Relaxed structures from a DFT study of interstitial C at the metastable form of the coincidence interface of tetragonal MoSi2(110) with O-terminated α-quartz SiO2(0001)

They can include metastable forms and reference structures, such as a clean host or a free molecule. Learned potentials proposed many of the starting structures, and made any amorphous part.

A periodic cell (CMo47O84Si129), relaxed in r2SCAN with the first 48 atoms held:
261
Lattice="13.5521 0 0 6.7438 11.755 0 -0.3492 -0.0214 22.9423" pbc="T T T"
Si 16.511 5.204 0.283
Si 14.201 8.97 0.311
Si 11.928 5.315 0.405
Si 16.348 10.415 0.366
Si 7.39 2.471 0.475
Si 7.372 5.053 0.524
Si 7.349 10.39 0.49
Si 11.913 10.464 0.505
Si 9.685 6.475 0.552
Si 2.932 2.704 0.697
Mo 14.153 3.912 0.733
Mo 16.514 7.814 0.707
Mo 9.684 11.626 0.666
Mo 9.665 3.846 0.772
Si 14.214 6.468 0.814
Mo 7.365 7.794 0.77
Mo 11.899 7.837 0.845
Mo 18.674 11.575 0.752
Mo 14.141 11.664 0.805
Si 5.2 1.276 0.875
Si 9.543 1.252 0.949
Mo 5.162 3.832 0.851
Si 5.188 6.374 0.884
Si 9.77 9.127 0.893
Si 18.676 9.068 0.992
Si 13.552 1.611 1.136
Si 11.629 4.915 20.429
Si 16.412 6.561 20.674
Si 6.897 3.696 20.789
Si 12.889 10.057 20.752
Si 10.749 0.169 20.889
Si 2.037 1.526 20.91
O 11.441 3.391 20.943
Si 7.869 8.209 20.998
O 2.691 5.187 21.535
O 13.506 8.804 21.571
O 2.252 0.127 21.681
O 7.321 2.45 21.734
O 11.479 5.898 21.707
O 16.265 7.817 21.652
O 6.627 4.956 21.784
O 17.121 10.687 21.896
O 12.354 11.065 21.929
O 11.217 1.247 22.045
O 7.086 9.258 22.014
O 1.825 2.641 22.101
O 8.364 7.029 22.054
Si 11.406 2.902 22.54
Mo 1.792 1.88 2.916
Si 8.569 3.203 2.939
Si 10.799 4.501 2.885
Si 15.301 4.527 2.923
Si 15.346 7.144 2.945
Si 13.054 8.451 2.943
Si 8.542 11.033 2.917
Si 13.062 11.017 2.928
Si 17.54 11.031 2.917
Si 4.02 0.559 2.972
Si 8.525 0.55 3.036
Mo 6.282 1.887 3.042
Mo 10.826 1.869 3.02
Si 4.041 3.226 2.993
Si 13.041 3.304 2.954
Si 6.296 4.479 2.956
Mo 4.028 5.83 3.044
Mo 8.549 5.824 2.974
Mo 13.067 5.839 2.993
Si 6.305 7.113 3.005
Si 10.815 7.128 2.971
Si 8.506 8.406 2.963
Si 17.526 8.418 3.048
Mo 6.287 9.725 3.046
Mo 10.779 9.742 3.05
Mo 15.318 9.727 3.046
Si 13.061 0.469 3.098
Si 5.178 1.248 5.214
Si 0.658 1.26 5.24
Si 9.709 1.262 5.233
Si 2.882 2.546 5.215
Si 11.93 2.558 5.245
Mo 14.192 3.848 5.224
Mo 9.687 3.86 5.244
Si 2.891 5.165 5.249
Si 7.438 5.166 5.222
Si 11.934 5.17 5.236
Si 5.141 6.459 5.234
Si 9.657 6.453 5.212
Si 14.169 6.469 5.212
Si 9.672 9.081 5.224
Si 14.192 9.093 5.225
Si 16.42 10.38 5.245
Mo 9.639 11.708 5.24
Si 7.426 2.555 5.25
Mo 5.16 3.855 5.254
Mo 7.411 7.768 5.27
Mo 11.928 7.771 5.252
Mo 16.438 7.778 5.285
Si 5.157 9.083 5.259
Si 7.403 10.366 5.262
Si 11.921 10.38 5.251
Mo 14.175 11.696 5.271
Mo 18.691 11.689 5.277
Si 4.02 0.586 7.449
Si 8.545 0.633 7.477
Si 13.039 0.596 7.514
Mo 1.754 1.903 7.485
Mo 6.292 1.907 7.505
Mo 10.801 1.923 7.504
Si 4.033 3.219 7.48
Si 8.573 3.226 7.538
Si 6.285 4.505 7.507
Si 15.315 4.502 7.535
Mo 4.026 5.815 7.487
Mo 8.559 5.806 7.525
Mo 13.065 5.807 7.513
Si 6.298 7.101 7.529
Si 10.818 7.12 7.473
Si 15.314 7.131 7.493
Si 8.543 8.412 7.512
Si 13.079 8.446 7.513
Si 17.571 8.417 7.516
Mo 6.266 9.706 7.518
Mo 10.782 9.73 7.487
Si 8.511 11.033 7.507
Si 13.032 11.047 7.516
Si 17.565 11.067 7.524
Si 13.053 3.209 7.551
Si 10.815 4.492 7.571
Mo 15.271 9.752 7.566
Mo 5.123 3.861 9.631
Mo 7.322 -0.004 9.737
Mo 11.91 0.002 9.715
Si 5.08 1.285 9.67
Si 9.736 1.342 9.745
Si 14.124 1.282 9.694
Si 2.909 2.472 9.672
Si 9.738 6.45 9.725
Si 14.236 6.494 9.699
Mo 12.029 7.81 9.72
Mo 16.413 7.841 9.696
Si 16.273 10.61 9.685
Mo 9.574 11.675 9.678
Si 7.343 2.606 9.783
Mo 14.292 3.837 9.812
Mo 9.718 3.88 9.818
Si 7.448 5.126 9.764
Si 12.046 5.082 9.813
Si 2.935 5.235 9.763
Si 5.074 6.429 9.788
Mo 7.483 7.72 9.751
Si 5.38 8.941 9.799
Si 9.724 9.056 9.759
Si 7.392 10.345 9.761
Si 11.835 10.41 9.751
Mo 14.191 9.141 10.447
C 17.673 9.908 10.687
Mo 11.936 2.445 10.797
Si 15.519 3.883 11.918
Si 16.774 8.93 11.947
Si 8.877 11.322 11.935
Si 6.679 0.583 11.958
O 9.904 3.693 11.968
Si 7.532 6.754 11.978
Si 12.326 7.596 12.069
O 3.419 3.19 12.375
O 5.302 1.263 12.534
O 12.45 1.939 12.615
O 15.462 9.717 12.638
O 7.515 11.732 12.74
O 8.581 5.846 12.833
O 9.534 10.152 12.837
O 6.138 6.676 12.867
O 13.535 6.9 12.899
O 15.191 4.807 13.206
O 11.249 8.063 13.185
O 17.801 8.619 13.163
O 7.56 0.291 13.296
Si 9.303 4.426 13.265
Si 4.401 2.338 13.372
Si 13.302 0.948 13.569
Si 5.379 7.71 13.862
Si 10.344 9.221 13.86
Si 15.092 10.743 13.872
Si 14.29 5.928 13.95
O 5.457 3.297 14.125
O 8.142 3.557 14.066
O 10.511 4.79 14.299
O 12.277 0.044 14.447
O 3.408 1.523 14.361
O 6.545 8.666 14.46
O 14.293 1.768 14.573
O 11.357 10.201 14.644
O 16.426 11.228 14.609
O 9.245 8.46 14.749
O 13.151 5.19 14.808
O 15.344 6.823 14.788
O 14.047 9.975 14.829
Si 6.819 3.472 15.014
O 4.545 6.907 14.983
Si 2.149 1.752 15.376
Si 11.653 5.025 15.413
Si 17.757 11.638 15.441
Si 7.807 8.591 15.474
Si 12.641 10.133 15.628
Si 16.66 6.927 15.736
O 6.641 4.852 15.836
O 2.318 3.202 16.042
O 6.895 2.217 16.052
O 10.734 1.28 16.209
O 11.315 6.395 16.215
O 7.823 9.943 16.331
O 11.735 3.744 16.395
O 7.635 7.285 16.372
O 12.642 11.517 16.439
O 2.21 0.573 16.479
O 12.475 8.823 16.536
O 18.046 10.457 16.514
O 16.496 8.303 16.569
O 3.182 5.639 16.681
Si 7.185 5.866 16.968
Si 6.481 1.091 17.148
Si 11.184 2.468 17.214
Si 2.548 4.271 17.224
Si 11.886 7.497 17.25
Si 8.409 11.058 17.325
Si 17.271 9.4 17.476
O 8.517 5.202 17.589
O 7.832 0.652 17.936
O 14.662 4.633 17.859
O 6.006 6.176 18.03
O 13.149 6.87 18.028
O 5.307 1.626 18.131
O 9.893 2.964 18.059
O 12.36 1.903 18.181
O 10.648 7.976 18.185
O 9.614 10.44 18.218
O 7.163 11.517 18.231
O 3.606 3.673 18.267
O 16.159 10.228 18.328
O 4.825 8.616 18.373
Si 9.258 4.311 18.702
Si 14.068 5.801 18.813
Si 15.238 11.388 19.005
Si 13.143 0.828 19.105
Si 4.45 2.6 19.112
Si 5.456 7.286 19.083
Si 10.248 9.242 19.116
O 10.476 5.192 19.323
O 15.292 6.587 19.496
O 8.138 3.944 19.794
O 11.611 9.715 19.828
O 14.031 10.729 19.838
O 13.118 5.046 19.859
O 9.465 0.508 19.981
O 0.669 1.587 20.041
O 3.366 1.798 20.011
O 5.518 3.391 20.017
O 4.329 6.583 19.976
O 6.758 7.712 19.957
O 18.795 11.72 19.955
O 9.14 8.799 20.218

A periodic cell (CMo47O84Si129), relaxed in r2SCAN with the first 48 atoms held:
261
Lattice="13.5521 0 0 6.7438 11.755 0 -0.3492 -0.0214 22.9423" pbc="T T T"
Si 16.511 5.204 0.283
Si 14.201 8.97 0.311
Si 11.928 5.315 0.405
Si 16.348 10.415 0.366
Si 7.39 2.471 0.475
Si 7.372 5.053 0.524
Si 7.349 10.39 0.49
Si 11.913 10.464 0.505
Si 9.685 6.475 0.552
Si 2.932 2.704 0.697
Mo 14.153 3.912 0.733
Mo 16.514 7.814 0.707
Mo 9.684 11.626 0.666
Mo 9.665 3.846 0.772
Si 14.214 6.468 0.814
Mo 7.365 7.794 0.77
Mo 11.899 7.837 0.845
Mo 18.674 11.575 0.752
Mo 14.141 11.664 0.805
Si 5.2 1.276 0.875
Si 9.543 1.252 0.949
Mo 5.162 3.832 0.851
Si 5.188 6.374 0.884
Si 9.77 9.127 0.893
Si 18.676 9.068 0.992
Si 13.552 1.611 1.136
Si 11.629 4.915 20.429
Si 16.412 6.561 20.674
Si 6.897 3.696 20.789
Si 12.889 10.057 20.752
Si 10.749 0.169 20.889
Si 2.037 1.526 20.91
O 11.441 3.391 20.943
Si 7.869 8.209 20.998
O 2.691 5.187 21.535
O 13.506 8.804 21.571
O 2.252 0.127 21.681
O 7.321 2.45 21.734
O 11.479 5.898 21.707
O 16.265 7.817 21.652
O 6.627 4.956 21.784
O 17.121 10.687 21.896
O 12.354 11.065 21.929
O 11.217 1.247 22.045
O 7.086 9.258 22.014
O 1.825 2.641 22.101
O 8.364 7.029 22.054
Si 11.406 2.902 22.54
Mo 1.787 1.882 2.92
Si 8.564 3.203 2.937
Si 10.796 4.499 2.885
Si 15.298 4.526 2.924
Si 15.342 7.142 2.948
Si 13.048 8.45 2.94
Si 8.538 11.034 2.918
Si 13.054 11.016 2.925
Si 17.537 11.03 2.911
Si 8.519 0.548 3.029
Si 4.014 0.56 2.972
Mo 6.275 1.89 3.041
Mo 10.822 1.87 3.019
Si 4.035 3.226 2.995
Si 13.038 3.303 2.958
Si 6.291 4.479 2.957
Mo 4.026 5.826 3.042
Mo 8.546 5.822 2.973
Mo 13.062 5.837 2.994
Si 6.301 7.112 3.005
Si 10.81 7.128 2.972
Si 8.502 8.406 2.961
Si 17.521 8.418 3.045
Mo 6.283 9.726 3.047
Mo 10.773 9.741 3.049
Mo 15.313 9.725 3.036
Si 13.057 0.471 3.097
Si 5.167 1.245 5.212
Si 0.656 1.262 5.244
Si 9.694 1.256 5.212
Si 2.877 2.548 5.227
Si 7.415 2.553 5.247
Mo 14.187 3.847 5.234
Mo 9.679 3.852 5.249
Si 7.43 5.165 5.221
Si 11.929 5.17 5.236
Si 5.136 6.461 5.236
Si 9.648 6.45 5.207
Si 14.163 6.47 5.219
Si 5.152 9.082 5.25
Si 9.66 9.08 5.224
Si 14.178 9.087 5.208
Si 16.412 10.376 5.24
Mo 9.629 11.713 5.242
Mo 14.151 11.697 5.249
Si 11.918 2.555 5.256
Mo 5.151 3.857 5.263
Si 16.44 5.172 5.256
Mo 7.404 7.765 5.266
Mo 11.919 7.769 5.253
Mo 16.434 7.766 5.274
Si 7.397 10.369 5.267
Si 11.906 10.376 5.251
Mo 18.683 11.699 5.274
Si 8.519 0.584 7.429
Si 4.011 0.585 7.458
Si 13.037 0.604 7.51
Mo 1.748 1.917 7.507
Mo 6.285 1.893 7.507
Mo 10.765 1.914 7.526
Si 4.035 3.227 7.494
Si 8.548 3.218 7.525
Si 13.061 3.223 7.538
Si 6.274 4.511 7.511
Si 15.324 4.524 7.538
Mo 4.016 5.842 7.511
Mo 8.549 5.798 7.519
Mo 13.07 5.8 7.513
Si 6.288 7.12 7.525
Si 10.8 7.118 7.467
Si 15.306 7.169 7.493
Si 8.524 8.413 7.517
Si 17.566 8.435 7.514
Si 13.07 8.451 7.549
Mo 6.263 9.725 7.502
Mo 10.761 9.733 7.48
Mo 15.305 9.756 7.475
Si 8.503 11.035 7.516
Si 13.027 11.027 7.501
Si 17.553 11.047 7.5
Si 10.813 4.498 7.559
Mo 5.142 3.867 9.64
Mo 11.905 0.022 9.653
Si 9.408 1.169 9.657
Si 5.079 1.265 9.687
Si 2.929 2.471 9.684
Si 9.728 6.439 9.734
Si 14.218 6.547 9.694
Mo 7.442 7.719 9.744
Mo 11.981 7.785 9.676
Mo 16.4 7.885 9.745
Si 11.797 10.365 9.741
Si 16.334 10.42 9.694
Mo 9.563 11.678 9.69
Si 0.618 1.242 9.756
C 11.002 1.991 9.82
Si 7.293 2.593 9.785
Mo 9.744 3.829 9.793
Si 7.466 5.118 9.761
Si 2.991 5.278 9.826
Si 5.131 6.483 9.772
Si 9.693 9.031 9.771
Si 5.175 9.162 9.787
Si 7.311 10.359 9.782
Mo 14.035 11.678 9.752
Mo 14.317 3.857 9.857
Si 12.025 5.196 9.854
Mo 14.057 9.14 10.596
Mo 12.337 2.758 11.027
Si 2.09 3.939 11.915
Si 8.904 11.323 11.949
Si 6.664 0.45 11.988
O 9.885 3.695 11.962
Si 7.539 6.777 11.973
Si 16.682 8.695 11.971
Si 12.527 7.871 12.122
O 3.457 3.133 12.408
O 5.331 1.19 12.588
O 15.551 9.64 12.733
O 0.83 0 12.798
O 12.676 2.07 12.787
O 8.603 5.877 12.817
O 6.176 6.714 12.909
O 13.527 6.813 12.873
O 17.993 8.803 12.932
O 9.564 10.162 12.852
O 15.271 4.816 13.227
O 11.313 8.119 13.186
O 7.622 0.237 13.287
Si 9.323 4.458 13.255
Si 4.456 2.302 13.404
Si 13.412 0.95 13.695
Si 5.429 7.839 13.801
Si 14.306 5.912 13.942
Si 10.388 9.24 13.873
Si 15.134 10.705 13.917
O 5.509 3.298 14.11
O 8.179 3.603 14.091
O 10.552 4.814 14.271
O 3.489 1.508 14.433
O 6.592 8.758 14.448
O 12.298 0.061 14.468
O 11.37 10.239 14.677
O 16.455 11.221 14.653
O 0.827 1.683 14.764
O 13.198 5.142 14.816
O 15.315 6.858 14.793
O 9.287 8.459 14.751
O 4.468 7.113 14.868
O 14.069 9.971 14.876
Si 6.849 3.518 15.02
Si 11.685 5.038 15.398
Si 2.268 1.757 15.483
Si 7.851 8.649 15.468
Si 17.784 11.652 15.472
Si 16.643 7.002 15.713
Si 12.656 10.167 15.656
O 6.646 4.915 15.815
O 6.923 2.28 16.078
O 2.427 3.243 16.061
O 10.749 1.297 16.223
O 11.366 6.425 16.183
O 7.911 10.026 16.288
O 11.728 3.77 16.401
O 7.623 7.358 16.383
O 12.675 11.568 16.439
O 18.076 10.472 16.545
O 2.36 0.629 16.633
O 3.259 5.694 16.625
O 16.467 8.348 16.588
O 12.47 8.874 16.582
Si 7.19 5.92 16.958
Si 6.483 1.148 17.158
Si 11.184 2.495 17.223
Si 2.603 4.349 17.217
Si 11.891 7.52 17.249
Si 8.453 11.093 17.362
Si 17.263 9.431 17.496
O 8.517 5.248 17.587
O 14.693 4.713 17.8
O 7.815 0.713 17.979
O 9.881 2.99 18.05
O 6.001 6.211 18.016
O 5.279 1.687 18.102
O 13.144 6.906 18.05
O 12.354 1.931 18.198
O 10.631 7.966 18.174
O 7.157 11.54 18.206
O 3.613 3.772 18.318
O 16.153 10.28 18.327
O 9.607 10.431 18.279
O 4.8 8.633 18.398
Si 9.248 4.336 18.695
Si 14.066 5.822 18.804
Si 15.226 11.425 19.02
Si 13.137 0.837 19.101
Si 4.433 2.64 19.113
Si 5.449 7.3 19.087
Si 10.254 9.218 19.132
O 10.465 5.202 19.335
O 15.286 6.596 19.505
O 8.119 3.954 19.775
O 13.112 5.033 19.826
O 11.623 9.687 19.828
O 14.025 10.742 19.841
O 18.786 11.72 19.942
O 9.458 0.53 20.002
O 3.347 1.815 19.989
O 5.51 3.387 20.041
O 4.329 6.58 19.976
O 6.756 7.725 19.953
O 0.662 1.58 20.051
O 9.158 8.773 20.239

A periodic cell (CMo47O84Si129), relaxed in r2SCAN with the first 48 atoms held:
261
Lattice="13.5521 0 0 6.7438 11.755 0 -0.3492 -0.0214 22.9423" pbc="T T T"
Si 16.511 5.204 0.283
Si 14.201 8.97 0.311
Si 11.928 5.315 0.405
Si 16.348 10.415 0.366
Si 7.39 2.471 0.475
Si 7.372 5.053 0.524
Si 7.349 10.39 0.49
Si 11.913 10.464 0.505
Si 9.685 6.475 0.552
Si 2.932 2.704 0.697
Mo 14.153 3.912 0.733
Mo 16.514 7.814 0.707
Mo 9.684 11.626 0.666
Mo 9.665 3.846 0.772
Si 14.214 6.468 0.814
Mo 7.365 7.794 0.77
Mo 11.899 7.837 0.845
Mo 18.674 11.575 0.752
Mo 14.141 11.664 0.805
Si 5.2 1.276 0.875
Si 9.543 1.252 0.949
Mo 5.162 3.832 0.851
Si 5.188 6.374 0.884
Si 9.77 9.127 0.893
Si 18.676 9.068 0.992
Si 13.552 1.611 1.136
Si 11.629 4.915 20.429
Si 16.412 6.561 20.674
Si 6.897 3.696 20.789
Si 12.889 10.057 20.752
Si 10.749 0.169 20.889
Si 2.037 1.526 20.91
O 11.441 3.391 20.943
Si 7.869 8.209 20.998
O 2.691 5.187 21.535
O 13.506 8.804 21.571
O 2.252 0.127 21.681
O 7.321 2.45 21.734
O 11.479 5.898 21.707
O 16.265 7.817 21.652
O 6.627 4.956 21.784
O 17.121 10.687 21.896
O 12.354 11.065 21.929
O 11.217 1.247 22.045
O 7.086 9.258 22.014
O 1.825 2.641 22.101
O 8.364 7.029 22.054
Si 11.406 2.902 22.54
Mo 1.795 1.879 2.917
Si 8.569 3.198 2.939
Si 10.801 4.497 2.884
Si 15.304 4.524 2.926
Si 15.346 7.14 2.948
Si 13.054 8.447 2.945
Si 8.545 11.03 2.917
Si 13.063 11.012 2.929
Si 17.541 11.027 2.917
Si 8.526 0.545 3.035
Si 4.022 0.556 2.972
Mo 6.283 1.884 3.043
Mo 10.828 1.867 3.015
Si 4.043 3.223 2.996
Si 13.045 3.302 2.955
Si 6.296 4.475 2.957
Mo 4.03 5.826 3.046
Mo 8.549 5.819 2.969
Mo 13.069 5.836 2.993
Si 6.304 7.108 3.006
Si 10.816 7.126 2.971
Si 8.507 8.404 2.963
Si 17.525 8.413 3.048
Mo 6.289 9.721 3.044
Mo 10.781 9.739 3.05
Mo 15.319 9.721 3.046
Si 13.066 0.466 3.095
Si 5.182 1.239 5.216
Si 0.664 1.256 5.24
Si 9.71 1.25 5.226
Si 2.887 2.542 5.224
Si 11.937 2.551 5.241
Mo 9.689 3.848 5.238
Mo 14.198 3.845 5.228
Si 7.44 5.158 5.224
Si 11.937 5.164 5.236
Si 9.659 6.446 5.201
Si 5.141 6.454 5.245
Si 14.169 6.463 5.217
Si 9.671 9.074 5.226
Si 14.191 9.084 5.227
Si 16.421 10.372 5.241
Mo 9.644 11.704 5.238
Si 7.427 2.543 5.25
Mo 5.16 3.852 5.266
Si 2.897 5.163 5.256
Mo 7.411 7.758 5.264
Mo 11.928 7.764 5.253
Mo 16.437 7.767 5.29
Si 5.157 9.076 5.25
Si 7.408 10.364 5.26
Si 11.921 10.371 5.254
Mo 14.175 11.684 5.268
Mo 18.692 11.687 5.262
Si 4.024 0.575 7.451
Si 8.566 0.593 7.48
Si 13.048 0.591 7.507
Mo 1.765 1.906 7.49
Mo 6.302 1.882 7.509
Mo 10.81 1.9 7.482
Si 4.045 3.213 7.5
Si 8.593 3.183 7.524
Si 6.29 4.487 7.504
Si 15.318 4.501 7.545
Mo 4.03 5.825 7.532
Mo 8.565 5.784 7.499
Mo 13.064 5.799 7.515
Si 6.296 7.116 7.538
Si 10.802 7.104 7.477
Si 15.306 7.137 7.5
Si 8.528 8.411 7.517
Si 13.071 8.434 7.53
Si 17.57 8.437 7.52
Mo 6.266 9.725 7.474
Mo 10.778 9.718 7.488
Si 8.511 11.029 7.506
Si 13.034 11.031 7.517
Si 17.571 11.052 7.516
Si 13.054 3.195 7.551
Si 10.824 4.474 7.56
Mo 15.28 9.728 7.563
Si 0.588 1.265 9.71
Si 5.091 1.268 9.66
Si 9.783 1.27 9.745
Si 2.924 2.471 9.678
Mo 5.195 3.854 9.679
Si 7.616 4.939 9.657
Si 14.19 6.494 9.715
Mo 7.412 7.737 9.713
Mo 11.971 7.792 9.723
Si 7.358 10.322 9.739
Si 16.395 10.468 9.716
Mo 9.575 11.678 9.676
Mo 14.088 11.697 9.733
Mo 18.698 11.735 9.675
Si 7.392 2.506 9.785
Mo 9.762 3.82 9.812
Mo 14.288 3.829 9.819
Si 12.028 5.086 9.801
Si 2.926 5.221 9.788
Si 9.656 6.455 9.78
Si 4.993 6.63 9.78
Mo 16.404 7.843 9.763
Si 9.666 9.047 9.755
Si 5.214 9.16 9.797
Si 11.821 10.391 9.757
Mo 14.139 9.156 10.462
C 6.296 5.689 10.66
Mo 11.96 2.466 10.812
Si 6.632 0.532 11.93
Si 15.502 3.917 11.938
Si 8.845 11.345 11.918
O 9.901 3.629 11.972
Si 7.257 6.552 11.989
Si 16.61 8.703 11.988
Si 12.238 7.627 12.076
O 3.383 3.197 12.401
O 5.269 1.249 12.498
O 12.42 1.94 12.629
O 15.397 9.613 12.694
O 7.474 11.732 12.724
O 8.414 5.704 12.783
O 9.536 10.213 12.833
O 13.471 6.946 12.889
O 17.896 8.916 12.968
O 6.116 6.867 13.123
Si 9.24 4.369 13.243
O 15.17 4.877 13.208
O 11.171 8.083 13.207
O 7.498 0.223 13.272
Si 4.382 2.321 13.358
Si 13.282 0.952 13.578
Si 14.221 5.972 13.941
Si 5.345 8.021 13.907
Si 10.328 9.294 13.875
Si 15.065 10.722 13.882
O 5.451 3.274 14.095
O 8.14 3.464 14.1
O 10.436 4.82 14.268
O 3.408 1.504 14.36
O 12.269 0.072 14.495
O 14.296 1.781 14.547
O 6.492 8.968 14.548
O 16.421 11.264 14.528
O 11.406 10.255 14.6
O 13.08 5.205 14.768
O 15.227 6.903 14.807
O 9.216 8.629 14.817
O 14.079 10 14.927
Si 6.799 3.37 15.015
O 4.369 7.302 14.966
Si 2.138 1.667 15.369
Si 11.588 4.992 15.382
Si 17.72 11.605 15.44
Si 7.757 8.608 15.507
Si 12.629 10.104 15.652
Si 16.55 6.981 15.752
O 6.595 4.674 15.944
O 6.838 2.052 15.968
O 7.543 7.125 16.053
O 2.303 3.043 16.176
O 2.159 0.361 16.322
O 10.687 1.189 16.301
O 11.7 3.655 16.285
O 11.255 6.302 16.281
O 3.207 5.544 16.441
O 12.412 8.725 16.429
O 17.937 10.337 16.428
O 12.593 11.404 16.594
O 7.775 9.7 16.676
O 16.331 8.202 16.791
Si 7.146 5.836 16.915
Si 6.424 1.047 17.169
Si 11.142 2.454 17.207
Si 2.554 4.272 17.187
Si 11.828 7.463 17.248
Si 8.383 11.005 17.38
Si 17.197 9.374 17.514
O 8.498 5.3 17.617
O 14.676 4.734 17.781
O 7.784 0.704 17.988
O 9.851 3.019 18.008
O 5.99 6.269 17.962
O 5.244 1.678 18.086
O 13.097 6.904 18.071
O 12.317 1.963 18.218
O 10.596 8.018 18.151
O 7.149 11.616 18.201
O 3.603 3.783 18.301
O 16.147 10.292 18.343
O 9.623 10.528 18.312
O 4.797 8.663 18.412
Si 9.238 4.357 18.691
Si 14.052 5.83 18.805
Si 15.22 11.434 19.03
Si 13.12 0.879 19.114
Si 4.424 2.65 19.101
Si 5.446 7.318 19.076
Si 10.242 9.264 19.128
O 10.47 5.205 19.33
O 15.274 6.596 19.512
O 8.126 3.956 19.782
O 13.115 5.023 19.83
O 11.624 9.689 19.827
O 14.028 10.746 19.856
O 18.786 11.731 19.943
O 9.457 0.543 20.005
O 3.338 1.828 19.983
O 5.517 3.388 20.02
O 4.322 6.583 19.954
O 6.753 7.713 19.958
O 0.649 1.605 20.069
O 9.142 8.799 20.226
